Relaxed structures from a DFT study of an adlayer of atomic Br on N/Ti-terminated TiN(100)

They can include metastable forms and reference structures, such as a clean host or a free molecule. Learned potentials proposed many of the starting structures, and made any amorphous part.

A slab (Br4N48Ti48), relaxed in rev-vdW-DF2 with the first 48 atoms held:
100
Lattice="10.7848 0 0 -4.148 9.9552 0 0 0 22.5" pbc="T T F"
N 0.01 0 6
Ti 2.084 0.415 6
N 4.158 0.83 6
Ti 6.232 1.244 6
N 8.306 1.659 6
Ti -0.405 2.074 6
N 1.669 2.489 6
Ti 3.743 2.904 6
N 5.817 3.318 6
Ti 7.891 3.733 6
N -0.82 4.148 6
Ti 1.254 4.563 6
N 3.328 4.978 6
Ti 5.402 5.392 6
N 7.476 5.807 6
Ti -1.234 6.222 6
N 0.84 6.637 6
Ti 2.914 7.052 6
N 4.988 7.466 6
Ti 7.062 7.881 6
N -1.649 8.296 6
Ti 0.425 8.711 6
N 2.499 9.126 6
Ti 4.573 9.54 6
Ti 0.01 0 8.115
N 2.084 0.415 8.115
Ti 4.158 0.83 8.115
N 6.232 1.244 8.115
Ti 8.306 1.659 8.115
N -0.405 2.074 8.115
Ti 1.669 2.489 8.115
N 3.743 2.904 8.115
Ti 5.817 3.318 8.115
N 7.891 3.733 8.115
Ti -0.82 4.148 8.115
N 1.254 4.563 8.115
Ti 3.328 4.978 8.115
N 5.402 5.392 8.115
Ti 7.476 5.807 8.115
N -1.234 6.222 8.115
Ti 0.84 6.637 8.115
N 2.914 7.052 8.115
Ti 4.988 7.466 8.115
N 7.062 7.881 8.115
Ti -1.649 8.296 8.115
N 0.425 8.711 8.115
Ti 2.499 9.126 8.115
N 4.573 9.54 8.115
Ti 2.079 0.413 10.225
N 4.161 0.832 10.25
Ti 6.26 1.244 10.218
Ti -0.405 2.069 10.225
Ti 3.719 2.898 10.221
N 5.814 3.32 10.249
Ti 7.902 3.708 10.218
N -0.819 4.152 10.25
Ti 1.259 4.538 10.221
N 3.328 4.978 10.247
Ti 5.398 5.417 10.221
N 7.475 5.804 10.25
Ti -1.245 6.247 10.218
N 0.843 6.635 10.249
Ti 2.938 7.057 10.221
Ti 7.061 7.886 10.225
Ti 0.397 8.711 10.218
N 2.496 9.123 10.25
Ti 4.577 9.542 10.225
N 0.01 0 10.257
N 8.311 1.656 10.268
N 1.666 2.484 10.27
N 4.99 7.471 10.27
N -1.655 8.3 10.268
Ti 4.148 0.827 12.243
Ti 5.827 3.311 12.234
Ti -0.819 4.138 12.243
Ti 3.328 4.977 12.247
Ti 7.475 5.817 12.243
Ti 0.829 6.644 12.234
Ti 2.508 9.129 12.243
Ti 0.009 0 12.261
N 2.085 0.415 12.31
N 6.219 1.242 12.331
N -0.405 2.076 12.31
N 3.758 2.906 12.333
N 7.888 3.746 12.331
N 1.251 4.578 12.333
N 5.405 5.377 12.334
N -1.232 6.209 12.331
N 2.898 7.049 12.334
N 7.061 7.879 12.31
N 0.438 8.713 12.33
N 4.571 9.54 12.31
Ti 8.303 1.661 12.486
Ti 1.673 2.495 12.485
Ti 4.982 7.46 12.485
Ti -1.647 8.294 12.486
Br 8.306 1.659 14.93
Br 1.668 2.487 14.93
Br 4.988 7.467 14.93
Br -1.65 8.296 14.93

A slab (Br4N48Ti48), relaxed in rev-vdW-DF2 with the first 48 atoms held:
100
Lattice="10.7848 0 0 -4.148 9.9552 0 0 0 22.5" pbc="T T F"
N 0.01 0 6
Ti 2.084 0.415 6
N 4.158 0.83 6
Ti 6.232 1.244 6
N 8.306 1.659 6
Ti -0.405 2.074 6
N 1.669 2.489 6
Ti 3.743 2.904 6
N 5.817 3.318 6
Ti 7.891 3.733 6
N -0.82 4.148 6
Ti 1.254 4.563 6
N 3.328 4.978 6
Ti 5.402 5.392 6
N 7.476 5.807 6
Ti -1.234 6.222 6
N 0.84 6.637 6
Ti 2.914 7.052 6
N 4.988 7.466 6
Ti 7.062 7.881 6
N -1.649 8.296 6
Ti 0.425 8.711 6
N 2.499 9.126 6
Ti 4.573 9.54 6
Ti 0.01 0 8.115
N 2.084 0.415 8.115
Ti 4.158 0.83 8.115
N 6.232 1.244 8.115
Ti 8.306 1.659 8.115
N -0.405 2.074 8.115
Ti 1.669 2.489 8.115
N 3.743 2.904 8.115
Ti 5.817 3.318 8.115
N 7.891 3.733 8.115
Ti -0.82 4.148 8.115
N 1.254 4.563 8.115
Ti 3.328 4.978 8.115
N 5.402 5.392 8.115
Ti 7.476 5.807 8.115
N -1.234 6.222 8.115
Ti 0.84 6.637 8.115
N 2.914 7.052 8.115
Ti 4.988 7.466 8.115
N 7.062 7.881 8.115
Ti -1.649 8.296 8.115
N 0.425 8.711 8.115
Ti 2.499 9.126 8.115
N 4.573 9.54 8.115
Ti 2.059 0.41 10.222
N 4.155 0.831 10.249
Ti 6.243 1.219 10.219
N 8.307 1.662 10.25
Ti -0.4 2.049 10.222
N 1.669 2.489 10.247
Ti 3.739 2.928 10.222
N 5.816 3.315 10.25
Ti 7.881 3.759 10.22
N -0.817 4.146 10.248
Ti 1.279 4.569 10.222
Ti 5.402 5.397 10.225
Ti -1.262 6.222 10.219
N 0.837 6.635 10.25
Ti 2.918 7.054 10.225
Ti 7.057 7.88 10.225
N -1.647 8.298 10.249
Ti 0.453 8.71 10.219
Ti 4.573 9.536 10.225
N 3.331 4.982 10.27
N 7.471 5.811 10.268
N 4.988 7.467 10.257
N 2.504 9.122 10.268
N -4.141 9.951 10.27
Ti 4.168 0.823 12.235
Ti 8.307 1.649 12.244
Ti 1.67 2.488 12.247
Ti 5.816 3.329 12.244
Ti -0.828 4.153 12.235
Ti 0.849 6.641 12.244
Ti -1.66 8.293 12.244
N 2.099 0.417 12.334
N 6.229 1.258 12.332
N -0.408 2.088 12.335
N 3.747 2.89 12.334
N 7.894 3.72 12.332
N 1.24 4.561 12.335
N 5.403 5.392 12.311
N -1.222 6.224 12.332
N 2.912 7.051 12.311
Ti 4.989 7.466 12.262
N 7.063 7.881 12.311
N 0.411 8.709 12.332
N 4.573 9.542 12.311
Ti 0.012 0.006 12.487
Ti 3.323 4.972 12.488
Ti 7.481 5.804 12.488
Ti 2.496 9.128 12.487
Br 3.33 4.98 14.931
Br 7.477 5.807 14.932
Br 2.498 9.124 14.931
Br -4.139 9.954 14.931

A slab (Br4N48Ti48), relaxed in rev-vdW-DF2 with the first 48 atoms held:
100
Lattice="10.7848 0 0 -4.148 9.9552 0 0 0 22.5" pbc="T T F"
N 0.01 0 6
Ti 2.084 0.415 6
N 4.158 0.83 6
Ti 6.232 1.244 6
N 8.306 1.659 6
Ti -0.405 2.074 6
N 1.669 2.489 6
Ti 3.743 2.904 6
N 5.817 3.318 6
Ti 7.891 3.733 6
N -0.82 4.148 6
Ti 1.254 4.563 6
N 3.328 4.978 6
Ti 5.402 5.392 6
N 7.476 5.807 6
Ti -1.234 6.222 6
N 0.84 6.637 6
Ti 2.914 7.052 6
N 4.988 7.466 6
Ti 7.062 7.881 6
N -1.649 8.296 6
Ti 0.425 8.711 6
N 2.499 9.126 6
Ti 4.573 9.54 6
Ti 0.01 0 8.115
N 2.084 0.415 8.115
Ti 4.158 0.83 8.115
N 6.232 1.244 8.115
Ti 8.306 1.659 8.115
N -0.405 2.074 8.115
Ti 1.669 2.489 8.115
N 3.743 2.904 8.115
Ti 5.817 3.318 8.115
N 7.891 3.733 8.115
Ti -0.82 4.148 8.115
N 1.254 4.563 8.115
Ti 3.328 4.978 8.115
N 5.402 5.392 8.115
Ti 7.476 5.807 8.115
N -1.234 6.222 8.115
Ti 0.84 6.637 8.115
N 2.914 7.052 8.115
Ti 4.988 7.466 8.115
N 7.062 7.881 8.115
Ti -1.649 8.296 8.115
N 0.425 8.711 8.115
Ti 2.499 9.126 8.115
N 4.573 9.54 8.115
Ti 2.075 0.438 10.219
N 4.162 0.827 10.247
Ti 6.257 1.245 10.219
Ti -0.405 2.074 10.228
Ti 3.719 2.903 10.219
N 5.814 3.321 10.247
Ti 7.9 3.71 10.219
Ti 1.254 4.563 10.228
Ti 5.394 5.416 10.219
N 7.48 5.805 10.247
Ti -1.21 6.223 10.219
Ti 2.914 7.052 10.228
Ti 7.037 7.88 10.219
N -1.653 8.299 10.247
Ti 0.434 8.688 10.219
Ti 4.573 9.54 10.228
N 0.009 0.001 10.252
N 8.311 1.656 10.27
N 1.664 2.492 10.27
N -0.818 4.147 10.252
N 3.327 4.979 10.252
N 0.845 6.633 10.27
N 4.982 7.47 10.27
N 2.5 9.125 10.252
Ti 4.148 0.836 12.233
Ti 5.827 3.312 12.233
Ti 7.467 5.814 12.233
Ti -1.639 8.29 12.233
Ti 0.009 0.001 12.254
N 2.088 0.401 12.332
N 6.218 1.243 12.332
N -0.405 2.074 12.312
N 3.758 2.905 12.332
N 7.887 3.747 12.332
Ti -0.818 4.147 12.254
N 1.254 4.563 12.312
Ti 3.327 4.978 12.254
N 5.407 5.379 12.332
N -1.249 6.221 12.332
N 2.914 7.052 12.312
N 7.076 7.883 12.332
N 0.42 8.725 12.332
Ti 2.5 9.125 12.254
N 4.573 9.54 12.312
Ti 8.302 1.662 12.486
Ti 1.673 2.486 12.486
Ti 0.836 6.639 12.486
Ti 4.991 7.464 12.486
Br 8.305 1.66 14.93
Br 1.67 2.488 14.93
Br 0.838 6.638 14.93
Br 4.989 7.466 14.93

A slab (Br4N48Ti48), relaxed in rev-vdW-DF2 with the first 48 atoms held:
100
Lattice="10.7848 0 0 -4.148 9.9552 0 0 0 22.5" pbc="T T F"
N 0.01 0 6
Ti 2.084 0.415 6
N 4.158 0.83 6
Ti 6.232 1.244 6
N 8.306 1.659 6
Ti -0.405 2.074 6
N 1.669 2.489 6
Ti 3.743 2.904 6
N 5.817 3.318 6
Ti 7.891 3.733 6
N -0.82 4.148 6
Ti 1.254 4.563 6
N 3.328 4.978 6
Ti 5.402 5.392 6
N 7.476 5.807 6
Ti -1.234 6.222 6
N 0.84 6.637 6
Ti 2.914 7.052 6
N 4.988 7.466 6
Ti 7.062 7.881 6
N -1.649 8.296 6
Ti 0.425 8.711 6
N 2.499 9.126 6
Ti 4.573 9.54 6
Ti 0.01 0 8.115
N 2.084 0.415 8.115
Ti 4.158 0.83 8.115
N 6.232 1.244 8.115
Ti 8.306 1.659 8.115
N -0.405 2.074 8.115
Ti 1.669 2.489 8.115
N 3.743 2.904 8.115
Ti 5.817 3.318 8.115
N 7.891 3.733 8.115
Ti -0.82 4.148 8.115
N 1.254 4.563 8.115
Ti 3.328 4.978 8.115
N 5.402 5.392 8.115
Ti 7.476 5.807 8.115
N -1.234 6.222 8.115
Ti 0.84 6.637 8.115
N 2.914 7.052 8.115
Ti 4.988 7.466 8.115
N 7.062 7.881 8.115
Ti -1.649 8.296 8.115
N 0.425 8.711 8.115
Ti 2.499 9.126 8.115
N 4.573 9.54 8.115
Ti 2.075 0.41 10.222
Ti 6.256 1.262 10.217
Ti -0.406 2.064 10.221
Ti 3.715 2.93 10.23
Ti 7.895 3.697 10.22
Ti 1.29 4.546 10.23
Ti 5.375 5.375 10.215
N 7.476 5.803 10.247
Ti -1.227 6.251 10.217
Ti 2.908 7.02 10.215
Ti 7.096 7.897 10.222
Ti 0.39 8.7 10.22
N 2.495 9.124 10.247
Ti 4.574 9.578 10.222
N 4.159 0.836 10.253
N 8.31 1.66 10.267
N 1.667 2.485 10.274
N 5.811 3.318 10.252
N -0.814 4.151 10.253
N 3.328 4.978 10.275
N 0.841 6.631 10.252
N 4.991 7.471 10.25
N -1.65 8.3 10.267
N -4.139 9.954 10.255
Ti 4.148 0.82 12.241
Ti 5.825 3.323 12.249
Ti -0.824 4.136 12.241
Ti 7.485 5.819 12.23
Ti 0.841 6.646 12.249
Ti 4.98 7.455 12.238
Ti 2.506 9.139 12.23
N 2.089 0.405 12.293
N 6.215 1.242 12.327
N -0.416 2.075 12.294
N 3.747 2.9 12.345
N 7.891 3.751 12.335
N 1.249 4.565 12.345
N 5.431 5.397 12.308
N -1.23 6.206 12.327
N 2.907 7.08 12.308
N 7.047 7.874 12.338
N 0.441 8.717 12.335
N 4.572 9.524 12.338
Ti -4.14 9.953 12.261
Ti 8.302 1.659 12.479
Ti 1.668 2.487 12.5
Ti 3.334 4.988 12.47
Ti -1.649 8.293 12.479
Br 8.292 1.663 14.931
Br 1.503 2.241 14.91
Br 3.543 5.301 14.911
Br -1.643 8.286 14.931

A slab (Br6N48Ti48), relaxed in rev-vdW-DF2 with the first 48 atoms held:
102
Lattice="10.7848 0 0 -4.148 9.9552 0 0 0 22.5" pbc="T T F"
N 0.01 0 6
Ti 2.084 0.415 6
N 4.158 0.83 6
Ti 6.232 1.244 6
N 8.306 1.659 6
Ti -0.405 2.074 6
N 1.669 2.489 6
Ti 3.743 2.904 6
N 5.817 3.318 6
Ti 7.891 3.733 6
N -0.82 4.148 6
Ti 1.254 4.563 6
N 3.328 4.978 6
Ti 5.402 5.392 6
N 7.476 5.807 6
Ti -1.234 6.222 6
N 0.84 6.637 6
Ti 2.914 7.052 6
N 4.988 7.466 6
Ti 7.062 7.881 6
N -1.649 8.296 6
Ti 0.425 8.711 6
N 2.499 9.126 6
Ti 4.573 9.54 6
Ti 0.01 0 8.115
N 2.084 0.415 8.115
Ti 4.158 0.83 8.115
N 6.232 1.244 8.115
Ti 8.306 1.659 8.115
N -0.405 2.074 8.115
Ti 1.669 2.489 8.115
N 3.743 2.904 8.115
Ti 5.817 3.318 8.115
N 7.891 3.733 8.115
Ti -0.82 4.148 8.115
N 1.254 4.563 8.115
Ti 3.328 4.978 8.115
N 5.402 5.392 8.115
Ti 7.476 5.807 8.115
N -1.234 6.222 8.115
Ti 0.84 6.637 8.115
N 2.914 7.052 8.115
Ti 4.988 7.466 8.115
N 7.062 7.881 8.115
Ti -1.649 8.296 8.115
N 0.425 8.711 8.115
Ti 2.499 9.126 8.115
N 4.573 9.54 8.115
Ti 2.059 0.377 10.224
Ti 6.239 1.25 10.216
Ti -0.411 2.068 10.216
Ti 3.769 2.941 10.224
Ti 7.889 3.725 10.216
Ti 1.257 4.571 10.216
Ti 5.377 5.354 10.224
Ti -1.228 6.228 10.216
Ti 2.907 7.046 10.216
Ti 7.087 7.919 10.224
Ti 0.422 8.703 10.216
Ti 4.576 9.548 10.216
N 0.007 0.002 10.272
N 4.152 0.833 10.256
N 8.306 1.659 10.255
N 1.674 2.485 10.256
N 5.821 3.316 10.272
N -0.82 4.148 10.254
N 3.325 4.979 10.272
N 7.471 5.811 10.256
N 0.84 6.637 10.255
N 4.993 7.463 10.256
N -1.646 8.294 10.272
N 2.499 9.126 10.254
Ti 4.166 0.824 12.239
Ti 1.66 2.494 12.239
Ti 7.485 5.801 12.239
Ti 4.978 7.472 12.239
N 2.087 0.419 12.338
N 6.23 1.231 12.287
Ti 8.305 1.66 12.258
N -0.404 2.087 12.287
N 3.739 2.898 12.338
N 7.903 3.74 12.287
N 1.242 4.556 12.287
N 5.405 5.397 12.338
N -1.236 6.209 12.287
Ti 0.839 6.637 12.258
N 2.915 7.065 12.287
N 7.058 7.876 12.338
N 0.436 8.717 12.287
N 4.56 9.534 12.287
Ti 0.002 0.004 12.498
Ti 5.824 3.313 12.498
Ti -0.82 4.148 12.501
Ti 3.321 4.981 12.498
Ti -1.643 8.291 12.498
Ti 2.498 9.126 12.501
Br 10.523 0.18 14.901
Br 6.089 3.137 14.901
Br -0.821 4.148 14.905
Br 3.058 5.157 14.901
Br -1.377 8.114 14.901
Br 2.498 9.126 14.906

A slab (Br6N48Ti48), relaxed in rev-vdW-DF2 with the first 48 atoms held:
102
Lattice="10.7848 0 0 -4.148 9.9552 0 0 0 22.5" pbc="T T F"
N 0.01 0 6
Ti 2.084 0.415 6
N 4.158 0.83 6
Ti 6.232 1.244 6
N 8.306 1.659 6
Ti -0.405 2.074 6
N 1.669 2.489 6
Ti 3.743 2.904 6
N 5.817 3.318 6
Ti 7.891 3.733 6
N -0.82 4.148 6
Ti 1.254 4.563 6
N 3.328 4.978 6
Ti 5.402 5.392 6
N 7.476 5.807 6
Ti -1.234 6.222 6
N 0.84 6.637 6
Ti 2.914 7.052 6
N 4.988 7.466 6
Ti 7.062 7.881 6
N -1.649 8.296 6
Ti 0.425 8.711 6
N 2.499 9.126 6
Ti 4.573 9.54 6
Ti 0.01 0 8.115
N 2.084 0.415 8.115
Ti 4.158 0.83 8.115
N 6.232 1.244 8.115
Ti 8.306 1.659 8.115
N -0.405 2.074 8.115
Ti 1.669 2.489 8.115
N 3.743 2.904 8.115
Ti 5.817 3.318 8.115
N 7.891 3.733 8.115
Ti -0.82 4.148 8.115
N 1.254 4.563 8.115
Ti 3.328 4.978 8.115
N 5.402 5.392 8.115
Ti 7.476 5.807 8.115
N -1.234 6.222 8.115
Ti 0.84 6.637 8.115
N 2.914 7.052 8.115
Ti 4.988 7.466 8.115
N 7.062 7.881 8.115
Ti -1.649 8.296 8.115
N 0.425 8.711 8.115
Ti 2.499 9.126 8.115
N 4.573 9.54 8.115
Ti 2.089 0.417 10.214
Ti 6.224 1.251 10.215
Ti -0.382 2.109 10.22
Ti 3.734 2.931 10.232
Ti 7.892 3.733 10.216
Ti 1.266 4.536 10.232
Ti 5.381 5.358 10.22
Ti -1.226 6.216 10.215
Ti 2.91 7.05 10.214
Ti 7.091 7.882 10.215
Ti 0.425 8.711 10.215
Ti 4.544 9.54 10.216
N 0.006 0.003 10.252
N 4.158 0.836 10.258
N 8.311 1.661 10.252
N 1.675 2.487 10.277
N 5.815 3.317 10.268
N -0.816 4.15 10.268
N 3.324 4.98 10.277
N 7.473 5.806 10.252
N 0.841 6.631 10.258
N 4.993 7.464 10.252
N -1.645 8.294 10.26
N 2.496 9.128 10.26
Ti 8.302 1.659 12.244
Ti 7.483 5.809 12.244
Ti 4.98 7.474 12.238
Ti -4.128 9.948 12.238
N 2.089 0.39 12.269
Ti 4.16 0.822 12.253
N 6.231 1.238 12.282
N -0.414 2.071 12.325
N 3.752 2.913 12.325
N 7.893 3.734 12.274
N 1.249 4.555 12.324
N 5.415 5.397 12.324
N -1.232 6.229 12.282
Ti 0.84 6.646 12.253
N 2.911 7.077 12.269
N 7.049 7.877 12.333
N 0.426 8.712 12.301
N 4.587 9.545 12.333
Ti 1.672 2.472 12.5
Ti 5.826 3.315 12.501
Ti -0.824 4.152 12.501
Ti 3.33 4.996 12.501
Ti -1.648 8.293 12.489
Ti 2.5 9.131 12.49
Br 1.768 2.073 14.888
Br 6.056 3.129 14.897
Br -1.054 4.341 14.897
Br 3.234 5.396 14.887
Br -1.617 8.275 14.906
Br 2.469 9.15 14.907

A slab (Br6N48Ti48), relaxed in rev-vdW-DF2 with the first 48 atoms held:
102
Lattice="10.7848 0 0 -4.148 9.9552 0 0 0 22.5" pbc="T T F"
N 0.01 0 6
Ti 2.084 0.415 6
N 4.158 0.83 6
Ti 6.232 1.244 6
N 8.306 1.659 6
Ti -0.405 2.074 6
N 1.669 2.489 6
Ti 3.743 2.904 6
N 5.817 3.318 6
Ti 7.891 3.733 6
N -0.82 4.148 6
Ti 1.254 4.563 6
N 3.328 4.978 6
Ti 5.402 5.392 6
N 7.476 5.807 6
Ti -1.234 6.222 6
N 0.84 6.637 6
Ti 2.914 7.052 6
N 4.988 7.466 6
Ti 7.062 7.881 6
N -1.649 8.296 6
Ti 0.425 8.711 6
N 2.499 9.126 6
Ti 4.573 9.54 6
Ti 0.01 0 8.115
N 2.084 0.415 8.115
Ti 4.158 0.83 8.115
N 6.232 1.244 8.115
Ti 8.306 1.659 8.115
N -0.405 2.074 8.115
Ti 1.669 2.489 8.115
N 3.743 2.904 8.115
Ti 5.817 3.318 8.115
N 7.891 3.733 8.115
Ti -0.82 4.148 8.115
N 1.254 4.563 8.115
Ti 3.328 4.978 8.115
N 5.402 5.392 8.115
Ti 7.476 5.807 8.115
N -1.234 6.222 8.115
Ti 0.84 6.637 8.115
N 2.914 7.052 8.115
Ti 4.988 7.466 8.115
N 7.062 7.881 8.115
Ti -1.649 8.296 8.115
N 0.425 8.711 8.115
Ti 2.499 9.126 8.115
N 4.573 9.54 8.115
Ti 2.085 0.415 10.213
Ti 6.264 1.223 10.222
Ti -0.404 2.075 10.213
Ti 3.712 2.925 10.222
Ti 7.892 3.734 10.213
Ti 1.287 4.542 10.222
Ti 5.403 5.393 10.213
Ti -1.265 6.243 10.222
Ti 2.914 7.052 10.213
Ti 7.094 7.86 10.222
Ti 0.426 8.711 10.213
Ti 4.542 9.562 10.222
N 4.163 0.837 10.257
N 8.308 1.661 10.267
N 1.669 2.487 10.267
N 5.814 3.312 10.257
N -0.814 4.155 10.257
N 3.331 4.98 10.267
N 7.476 5.805 10.267
N 0.836 6.63 10.257
N 4.993 7.473 10.257
N -1.647 8.298 10.267
N 2.498 9.124 10.267
N -4.142 9.949 10.257
Ti 0.016 0.008 12.245
Ti 4.155 0.823 12.245
Ti 5.824 3.326 12.245
Ti -0.823 4.141 12.245
Ti 0.846 6.645 12.245
Ti 4.984 7.46 12.245
N 2.085 0.415 12.271
N 6.228 1.249 12.334
N -0.403 2.075 12.271
N 3.75 2.9 12.334
N 7.893 3.733 12.271
N 1.25 4.567 12.334
N 5.405 5.393 12.271
N -1.227 6.219 12.334
N 2.915 7.052 12.271
N 7.057 7.886 12.334
N 0.427 8.712 12.271
N 4.58 9.537 12.334
Ti 8.312 1.667 12.492
Ti 1.666 2.482 12.493
Ti 3.335 4.986 12.493
Ti 7.473 5.8 12.493
Ti -1.643 8.304 12.493
Ti 2.496 9.119 12.494
Br 8.48 1.919 14.891
Br 1.499 2.233 14.892
Br 3.502 5.237 14.891
Br 7.307 5.551 14.891
Br -1.475 8.556 14.891
Br 2.329 8.869 14.892

A slab (Br6N48Ti48), relaxed in rev-vdW-DF2 with the first 48 atoms held:
102
Lattice="10.7848 0 0 -4.148 9.9552 0 0 0 22.5" pbc="T T F"
N 0.01 0 6
Ti 2.084 0.415 6
N 4.158 0.83 6
Ti 6.232 1.244 6
N 8.306 1.659 6
Ti -0.405 2.074 6
N 1.669 2.489 6
Ti 3.743 2.904 6
N 5.817 3.318 6
Ti 7.891 3.733 6
N -0.82 4.148 6
Ti 1.254 4.563 6
N 3.328 4.978 6
Ti 5.402 5.392 6
N 7.476 5.807 6
Ti -1.234 6.222 6
N 0.84 6.637 6
Ti 2.914 7.052 6
N 4.988 7.466 6
Ti 7.062 7.881 6
N -1.649 8.296 6
Ti 0.425 8.711 6
N 2.499 9.126 6
Ti 4.573 9.54 6
Ti 0.01 0 8.115
N 2.084 0.415 8.115
Ti 4.158 0.83 8.115
N 6.232 1.244 8.115
Ti 8.306 1.659 8.115
N -0.405 2.074 8.115
Ti 1.669 2.489 8.115
N 3.743 2.904 8.115
Ti 5.817 3.318 8.115
N 7.891 3.733 8.115
Ti -0.82 4.148 8.115
N 1.254 4.563 8.115
Ti 3.328 4.978 8.115
N 5.402 5.392 8.115
Ti 7.476 5.807 8.115
N -1.234 6.222 8.115
Ti 0.84 6.637 8.115
N 2.914 7.052 8.115
Ti 4.988 7.466 8.115
N 7.062 7.881 8.115
Ti -1.649 8.296 8.115
N 0.425 8.711 8.115
Ti 2.499 9.126 8.115
N 4.573 9.54 8.115
Ti 2.093 0.406 10.214
Ti 6.224 1.244 10.213
N 8.306 1.656 10.248
Ti -0.382 2.07 10.208
Ti 3.742 2.93 10.236
Ti 7.85 3.732 10.209
N -0.819 4.15 10.246
Ti 1.298 4.545 10.219
Ti 5.366 5.391 10.238
Ti -1.234 6.251 10.212
Ti 2.938 7.058 10.233
Ti 7.063 7.882 10.215
Ti 0.436 8.709 10.214
Ti 4.547 9.511 10.218
N 4.156 0.836 10.258
N 1.675 2.483 10.273
N 5.807 3.323 10.273
N 3.328 4.983 10.284
N 7.47 5.807 10.253
N 0.848 6.632 10.258
N 4.993 7.465 10.279
N -1.646 8.297 10.256
N 2.498 9.125 10.264
N -4.142 9.953 10.257
Ti 8.293 1.665 12.231
Ti -0.817 4.134 12.219
Ti 7.488 5.808 12.246
Ti 0.02 0.005 12.257
N 2.092 0.397 12.282
Ti 4.158 0.822 12.252
N 6.229 1.249 12.274
N -0.437 2.072 12.295
N 3.737 2.9 12.348
N 7.91 3.74 12.309
N 1.227 4.548 12.304
N 5.404 5.391 12.33
N -1.227 6.203 12.327
Ti 0.831 6.641 12.25
N 2.92 7.08 12.308
N 7.095 7.886 12.266
N 0.421 8.705 12.281
N 4.568 9.558 12.318
Ti 1.651 2.466 12.478
Ti 5.824 3.319 12.505
Ti 3.31 4.983 12.518
Ti 5.013 7.488 12.496
Ti -1.646 8.293 12.49
Ti 2.493 9.131 12.502
Br 1.373 2.082 14.882
Br 6.062 3.184 14.912
Br 2.987 5.196 14.897
Br 5.474 7.66 14.877
Br -1.596 8.296 14.902
Br 2.233 9.272 14.895

A slab (Br7N48Ti48), relaxed in rev-vdW-DF2 with the first 48 atoms held:
103
Lattice="10.7848 0 0 -4.148 9.9552 0 0 0 22.5" pbc="T T F"
N 0.01 0 6
Ti 2.084 0.415 6
N 4.158 0.83 6
Ti 6.232 1.244 6
N 8.306 1.659 6
Ti -0.405 2.074 6
N 1.669 2.489 6
Ti 3.743 2.904 6
N 5.817 3.318 6
Ti 7.891 3.733 6
N -0.82 4.148 6
Ti 1.254 4.563 6
N 3.328 4.978 6
Ti 5.402 5.392 6
N 7.476 5.807 6
Ti -1.234 6.222 6
N 0.84 6.637 6
Ti 2.914 7.052 6
N 4.988 7.466 6
Ti 7.062 7.881 6
N -1.649 8.296 6
Ti 0.425 8.711 6
N 2.499 9.126 6
Ti 4.573 9.54 6
Ti 0.01 0 8.115
N 2.084 0.415 8.115
Ti 4.158 0.83 8.115
N 6.232 1.244 8.115
Ti 8.306 1.659 8.115
N -0.405 2.074 8.115
Ti 1.669 2.489 8.115
N 3.743 2.904 8.115
Ti 5.817 3.318 8.115
N 7.891 3.733 8.115
Ti -0.82 4.148 8.115
N 1.254 4.563 8.115
Ti 3.328 4.978 8.115
N 5.402 5.392 8.115
Ti 7.476 5.807 8.115
N -1.234 6.222 8.115
Ti 0.84 6.637 8.115
N 2.914 7.052 8.115
Ti 4.988 7.466 8.115
N 7.062 7.881 8.115
Ti -1.649 8.296 8.115
N 0.425 8.711 8.115
Ti 2.499 9.126 8.115
N 4.573 9.54 8.115
Ti 2.092 0.414 10.209
Ti 6.222 1.248 10.212
Ti -0.385 2.111 10.217
Ti 3.734 2.932 10.232
Ti 7.883 3.74 10.212
Ti 1.261 4.534 10.231
Ti 5.372 5.389 10.232
Ti -1.23 6.213 10.21
Ti 2.942 7.056 10.231
Ti 7.065 7.874 10.209
N -1.645 8.293 10.246
Ti 0.434 8.71 10.21
Ti 4.546 9.508 10.217
N 0.005 0.003 10.258
N 4.156 0.836 10.257
N 8.309 1.656 10.253
N 1.673 2.484 10.277
N 5.81 3.323 10.266
N -0.819 4.149 10.263
N 3.322 4.982 10.282
N 7.47 5.806 10.257
N 0.847 6.631 10.263
N 4.993 7.464 10.277
N 2.498 9.124 10.263
Ti 4.16 0.82 12.249
Ti 8.297 1.665 12.234
Ti 7.486 5.808 12.249
Ti -4.128 9.948 12.246
N 2.091 0.382 12.261
N 6.23 1.249 12.273
N -0.422 2.069 12.315
N 3.744 2.905 12.327
N 7.886 3.732 12.273
N 1.23 4.545 12.304
N 5.401 5.39 12.327
N -1.231 6.227 12.278
Ti 0.83 6.642 12.251
N 2.92 7.08 12.304
N 7.093 7.886 12.26
N 0.421 8.705 12.278
N 4.57 9.558 12.315
Ti 1.66 2.456 12.494
Ti 5.82 3.316 12.511
Ti -0.828 4.15 12.498
Ti 3.312 4.987 12.52
Ti 5.014 7.487 12.494
Ti -1.645 8.293 12.484
Ti 2.493 9.132 12.498
Br 1.675 1.959 14.873
Br 6.03 3.175 14.901
Br -1.054 4.34 14.891
Br 2.985 5.205 14.889
Br 5.478 7.664 14.873
Br -1.594 8.258 14.882
Br 2.231 9.266 14.89
